Relaxed surfaces of Ca3CO5 (I4/mcm)

Miller indices refer to the conventional cell with roughly a = 6.4 Å, c = 9.8 Å. A slab's termination, or an adsorbate's site, needn't be the most stable one. Unless it was free, the lattice is the bulk crystal's, which may come from another functional.

A (112) slab (8 C, 24 Ca and 40 O atoms), relaxed in r2SCAN with the first 24 atoms held:
72
Lattice="6.6063 0 0 0 9.0586 0 0 0 28.2089" pbc="T T F"
O 0.039 2.265 12.198
Ca 5.252 0 12.456
Ca 1.948 0.623 12.456
Ca 1.948 3.906 12.456
Ca 5.252 4.529 12.456
O 3.858 2.265 12.713
O 3.089 5.672 13.53
O 3.089 7.916 13.53
Ca 0.823 6.794 13.651
O 5.078 6.794 13.862
O 0.396 0 14.104
C 3.699 2.265 14.104
O 0.396 4.529 14.104
C 3.699 6.794 14.104
O 2.32 2.265 14.347
Ca 6.575 2.265 14.558
O 4.309 1.143 14.679
O 4.309 3.386 14.679
O 3.54 6.794 15.495
Ca 2.146 0 15.753
Ca 2.146 4.529 15.753
Ca 5.45 5.153 15.753
Ca 5.45 8.435 15.753
O 0.753 6.794 16.011
O 2.18 1.373 7.676
O 0.107 4.438 7.822
O 4.404 1.324 7.947
C 3.291 2.001 7.855
Ca 0.037 2.416 8.087
O 3.326 3.261 8.101
Ca 1.818 5.046 9.02
O 3.339 6.888 8.968
Ca 5.105 5.171 9.079
Ca 4.964 8.427 9.234
Ca 1.846 8.644 9.279
O 0.266 6.964 9.411
O 6.395 0.989 10.243
O 5.907 3.208 10.267
Ca 3.809 2.368 10.397
O 1.48 2.516 10.463
O 3.487 0.103 10.778
C 0.153 2.256 10.79
O 3.542 4.593 10.843
C 0.195 6.846 10.823
O 0.66 5.601 11.243
O 5.473 7.023 11.167
Ca 3.194 6.766 11.316
O 1.009 7.81 11.429
O 6.389 3.281 16.78
Ca 4.204 2.237 16.893
O 0.131 1.072 16.966
O 1.925 2.494 17.042
O 3.856 0.064 17.366
C 0.596 2.316 17.386
O 3.911 4.632 17.431
C 0.638 6.786 17.419
O 5.918 7.045 17.746
Ca 3.589 6.897 17.812
O 1.491 7.738 17.942
O 1.003 5.519 17.966
O 0.526 2.435 18.798
Ca 5.552 4.115 18.93
Ca 2.434 3.898 18.975
Ca 2.293 0.642 19.13
Ca 5.58 0.517 19.189
O 4.059 2.359 19.241
Ca 0.755 6.945 20.122
O 4.072 7.79 20.108
O 2.994 5.853 20.262
C 4.107 6.53 20.354
O 0.685 8.967 20.387
O 5.218 5.902 20.533

A (112) slab (8 C, 24 Ca and 40 O atoms), relaxed in r2SCAN with the first 27 atoms held:
72
Lattice="6.6063 0 0 0 9.0586 0 0 0 27.3923" pbc="T T F"
O 3.501 0 11.382
C 0.198 2.265 11.382
O 3.501 4.529 11.382
C 0.198 6.794 11.382
O 5.425 6.794 11.624
Ca 3.074 6.794 11.835
O 0.808 5.672 11.956
O 0.808 7.916 11.956
O 0.039 2.265 12.773
Ca 5.252 0 13.03
Ca 1.948 0.623 13.03
Ca 1.948 3.906 13.03
Ca 5.252 4.529 13.03
O 3.858 2.265 13.288
O 3.089 5.672 14.104
O 3.089 7.916 14.104
Ca 0.823 6.794 14.225
O 5.078 6.794 14.437
O 0.396 0 14.679
C 3.699 2.265 14.679
O 0.396 4.529 14.679
C 3.699 6.794 14.679
O 2.32 2.265 14.921
Ca 6.575 2.265 15.133
O 4.309 1.143 15.253
O 4.309 3.386 15.253
O 3.54 6.794 16.07
Ca 0.267 6.794 7.465
O 2.539 5.7 7.7
O 2.539 7.888 7.7
O 4.553 6.794 7.804
O 6.544 4.547 8.141
C 3.203 6.794 8.133
O 6.544 9.041 8.141
Ca 6.202 2.265 8.168
O 1.897 2.265 8.271
C 3.132 2.265 8.515
O 3.79 1.174 8.735
O 3.79 3.355 8.735
Ca 1.686 4.629 9.579
Ca 4.991 5.164 9.618
O 3.197 6.794 9.607
Ca 4.991 8.424 9.618
Ca 1.686 8.959 9.579
O 0.353 6.794 10.003
O 6.178 1.141 10.859
O 6.178 3.389 10.859
Ca 3.994 2.265 10.951
O 1.584 2.265 11.173
Ca 2.189 4.544 16.153
Ca 2.189 9.044 16.153
Ca 5.469 5.176 16.27
Ca 5.469 8.412 16.27
O 0.7 6.794 16.798
Ca 4.238 2.265 17.429
O 6.506 1.147 17.467
O 6.506 3.382 17.467
O 1.897 2.265 17.659
C 0.554 2.265 17.986
O 3.864 4.579 18.001
O 3.864 9.009 18.001
C 0.53 6.794 18.228
Ca 3.323 6.794 18.358
O 5.76 6.794 18.472
O 1.141 5.643 18.76
O 1.141 7.945 18.76
Ca 5.647 0.21 19.418
O 0.489 2.265 19.422
Ca 5.647 4.319 19.418
Ca 2.41 0.693 19.51
Ca 2.41 3.837 19.51
O 4.034 2.265 19.742

A (110) slab (12 C, 36 Ca and 60 O atoms), relaxed in r2SCAN with the first 40 atoms held:
108
Lattice="9.0586 0 0 0 9.6186 0 0 0 28.6078" pbc="T T F"
O 2.265 1.567 12.039
O 6.794 3.242 12.039
O 6.794 6.376 12.039
O 2.265 8.052 12.039
Ca 6.794 0 12.559
Ca 2.265 4.809 12.559
O 0 0 13.182
O 4.529 0 13.182
Ca 0 2.405 13.182
Ca 4.529 2.405 13.182
O 0 4.809 13.182
O 4.529 4.809 13.182
Ca 0 7.214 13.182
Ca 4.529 7.214 13.182
Ca 2.265 0 13.806
Ca 6.794 4.809 13.806
O 6.794 1.567 14.325
O 2.265 3.242 14.325
O 2.265 6.376 14.325
O 6.794 8.052 14.325
Ca 5.153 0 15.447
Ca 8.435 0 15.447
O 1.143 1.567 15.447
O 3.386 1.567 15.447
C 2.265 2.405 15.447
C 6.794 2.405 15.447
O 5.672 3.242 15.447
O 7.916 3.242 15.447
Ca 0.623 4.809 15.447
Ca 3.906 4.809 15.447
O 5.672 6.376 15.447
O 7.916 6.376 15.447
C 2.265 7.214 15.447
C 6.794 7.214 15.447
O 1.143 8.052 15.447
O 3.386 8.052 15.447
O 6.794 1.567 16.569
O 2.265 3.242 16.569
O 2.265 6.376 16.569
O 6.794 8.052 16.569
O 2.265 7.061 7.631
O 6.794 7.367 7.631
Ca 6.794 5.139 7.971
Ca 2.265 9.289 7.971
O 0.022 0.116 8.532
O 4.507 0.116 8.532
O 4.551 4.693 8.532
O 9.036 4.693 8.532
Ca 0 7.214 8.46
Ca 4.529 7.214 8.46
Ca 2.265 5.176 8.843
Ca 6.794 9.252 8.843
Ca 0 2.405 9.066
Ca 4.529 2.405 9.066
O 2.265 1.744 9.737
O 6.794 3.065 9.737
O 6.794 6.174 9.89
O 2.265 8.254 9.89
O 1.146 6.442 10.8
O 3.383 6.442 10.8
O 5.676 7.986 10.8
O 7.912 7.986 10.8
Ca 5.114 4.871 10.914
Ca 8.474 4.871 10.914
C 6.794 7.149 10.878
C 2.265 7.279 10.878
Ca 0.584 9.557 10.914
Ca 3.945 9.557 10.914
O 5.662 1.533 11.019
O 7.926 1.533 11.019
C 6.794 2.341 10.96
C 2.265 2.468 10.96
O 1.132 3.277 11.019
O 3.397 3.277 11.019
Ca 2.265 0.047 17.057
Ca 6.794 4.762 17.057
Ca 0 7.214 17.645
Ca 4.529 7.214 17.645
Ca 0 2.405 17.689
Ca 4.529 2.405 17.689
O 4.585 4.889 17.704
O 9.003 4.889 17.704
O 0.056 9.539 17.704
O 4.474 9.539 17.704
Ca 6.794 0.098 18.366
Ca 2.265 4.712 18.366
O 2.265 1.422 18.747
O 6.794 3.387 18.747
O 5.674 1.645 19.694
O 7.914 1.645 19.694
O 1.145 3.165 19.694
O 3.384 3.165 19.694
O 6.794 6.143 19.8
O 1.155 6.352 19.775
O 3.374 6.352 19.775
C 2.265 6.994 19.828
C 6.794 7.434 19.828
O 5.684 8.076 19.775
O 7.904 8.076 19.775
O 2.265 8.285 19.8
C 2.265 2.366 19.86
C 6.794 2.443 19.86
Ca 0.542 0.288 20.044
Ca 3.987 0.288 20.044
Ca 5.071 4.521 20.044
Ca 8.517 4.521 20.044
O 2.265 1.595 20.98
O 6.794 3.214 20.98

A (111) slab (10 C, 30 Ca and 50 O atoms), relaxed in r2SCAN with the first 32 atoms held:
90
Lattice="9.0586 0 0 -4.5293 10.6316 0 0 0 25.2643" pbc="T T F"
O 6.794 2.447 10.95
O -2.265 7.771 10.931
Ca 2.265 4.085 11.147
O 5.672 0.453 11.251
O 7.916 0.453 11.251
C 2.265 1.211 11.608
C 6.794 1.211 11.608
Ca 0 6.527 11.608
Ca 4.529 6.527 11.608
O 1.143 1.969 11.965
O 3.386 1.969 11.965
Ca 2.265 8.968 12.068
O 6.794 5.282 12.285
O -2.265 10.607 12.266
Ca -0.623 3.386 12.632
Ca 5.153 3.386 12.632
O 0 8.702 12.632
O 4.529 8.702 12.632
O 6.794 1.491 12.979
O 2.265 6.798 12.999
Ca -2.265 8.436 13.196
O 1.143 4.804 13.3
O 3.386 4.804 13.3
Ca 0 0.246 13.657
Ca 4.529 0.246 13.657
C -2.265 5.562 13.657
C 2.265 5.562 13.657
O -1.143 6.32 14.013
O 5.672 6.32 14.013
Ca 2.265 2.687 14.117
O 6.794 4.326 14.315
O 2.265 9.633 14.334
O 7.12 1.802 7.978
C 6.898 3.048 7.967
O -1.149 3.862 8.001
Ca 4.636 8.295 8.034
Ca 2.419 0.124 8.09
O 5.699 3.533 8.082
O 2.577 7.213 8.184
O -4.393 10.461 8.445
O 4.515 0.168 8.62
Ca 3.878 5.033 8.633
Ca 0.629 5.338 8.636
O 2.165 3.582 8.777
O -2.272 8.61 8.832
Ca 2.193 10.395 8.95
O 5.692 6.619 9.235
O -1.092 6.669 9.362
Ca 0.174 2.206 9.488
C -2.219 7.395 9.565
C 2.404 7.47 9.567
Ca 4.501 2.081 9.761
O 1.298 8.234 9.879
Ca 6.809 4.684 10.048
O 3.516 8.211 10.041
O 2.246 0.94 10.226
O 2.333 6.228 10.199
Ca -0.533 9.488 10.462
O 4.528 4.327 10.619
O 0.012 4.357 10.605
Ca -3.888 9.718 10.68
O 0.001 2.445 14.645
Ca 3.888 7.686 14.585
O 4.517 2.415 14.659
Ca 0.533 7.916 14.802
O 2.284 5.833 15.038
O 2.196 0.545 15.065
Ca 6.779 2.088 15.217
O -3.516 9.193 15.223
O -1.298 9.17 15.385
Ca 0.028 4.692 15.504
C -2.404 9.934 15.697
C 2.219 10.009 15.699
Ca 4.355 4.567 15.776
O 5.622 0.103 15.902
O 7.896 0.153 16.029
Ca -2.193 7.009 16.314
O 2.272 8.795 16.433
O 2.364 3.19 16.488
Ca 3.9 1.435 16.628
Ca 0.652 1.74 16.631
O 0.014 6.605 16.644
O 4.393 6.943 16.819
O -2.577 10.191 17.08
O -1.17 3.239 17.183
Ca 2.11 6.649 17.174
Ca 4.422 9.109 17.231
O 5.679 2.91 17.263
C 6.69 3.724 17.297
O 6.468 4.971 17.286

A (213) slab (10 C, 30 Ca and 50 O atoms), relaxed in r2SCAN with the first 37 atoms held:
90
Lattice="6.6063 0 0 3.1053 13.9822 0 0 0 27.2597" pbc="T T F"
O 7.002 2.846 11.494
Ca 7.43 5.154 11.587
O 3.089 6.273 11.734
O 3.858 9.777 11.744
O 4.309 1.6 11.782
O 5.078 5.104 11.792
Ca 8.555 11.432 11.881
C 3.699 5.047 12.028
Ca 5.252 12.038 12.028
O 7.002 7.248 12.562
Ca 2.146 2.458 13.096
C 3.699 9.449 13.096
Ca 5.45 3.064 13.243
O 2.32 9.392 13.331
O 3.089 12.896 13.341
O 3.54 4.719 13.379
O 4.309 8.223 13.389
Ca 6.575 9.342 13.537
O 7.002 11.65 13.63
Ca 7.43 13.957 13.723
O 6.59 1.094 13.87
O 7.359 4.598 13.88
O 4.309 10.403 13.918
O 5.078 13.907 13.928
Ca 5.45 6.253 14.017
Ca 2.146 6.859 14.164
C 3.699 13.85 14.164
O 3.897 2.069 14.698
C 7.2 4.27 15.232
Ca 8.753 11.261 15.232
Ca 5.45 11.867 15.379
O 1.204 3.044 15.526
O 5.821 4.213 15.467
O 6.59 7.717 15.477
O 3.54 13.522 15.516
Ca 3.469 4.163 15.673
O 3.897 6.47 15.766
O 3.581 12.125 7.761
O 3.494 3.561 8.444
O 5.55 5.522 8.668
Ca 3.275 5.661 8.667
Ca 8.62 13.176 8.74
Ca 4.89 13.409 8.894
Ca 3.739 10.367 8.999
O 6.818 1.075 9.092
C 6.679 5.802 9.126
O 7.625 4.912 9.16
O 3.542 8.012 9.387
Ca 5.204 2.858 9.496
O 5.955 11.189 9.471
Ca 1.951 2.651 9.639
O 8.078 10.509 9.577
O 3.83 0.78 9.656
O 6.93 6.939 9.715
C 6.886 10.538 10.024
O 3.495 12.425 10.54
Ca 1.94 8.167 10.887
C 3.64 0.592 11.011
Ca 5.01 7.576 10.978
O 6.687 9.94 11.183
O 2.296 0.612 11.298
Ca 6.601 0.603 11.316
O 3.039 4.077 11.315
O 7.294 13.315 11.414
Ca 4.249 8.834 15.73
O 1.973 8.697 16.04
Ca 2.293 1.079 16.093
Ca 5.768 1.573 16.088
O 1.191 5.207 16.149
O 6.646 9.906 16.173
C 7.245 8.647 16.335
O 7.298 13.51 16.26
O 3.869 10.867 16.73
Ca 5.589 6.514 17.302
C 7.123 12.763 17.324
Ca 2.474 6.797 17.442
O 4.134 2.711 17.635
O 7.137 8.234 17.713
O 5.926 12.603 17.724
O 0.747 1.317 17.776
O 8.092 12.14 17.85
Ca 0.96 3.419 17.964
O 4.12 8.184 18.048
C 4.261 3.862 18.192
Ca 3.692 12.894 18.206
O 3.186 4.602 18.291
Ca 2.531 9.921 18.325
Ca 5.424 10.096 18.397
O 5.41 4.346 18.513
O 3.867 11.119 19.475
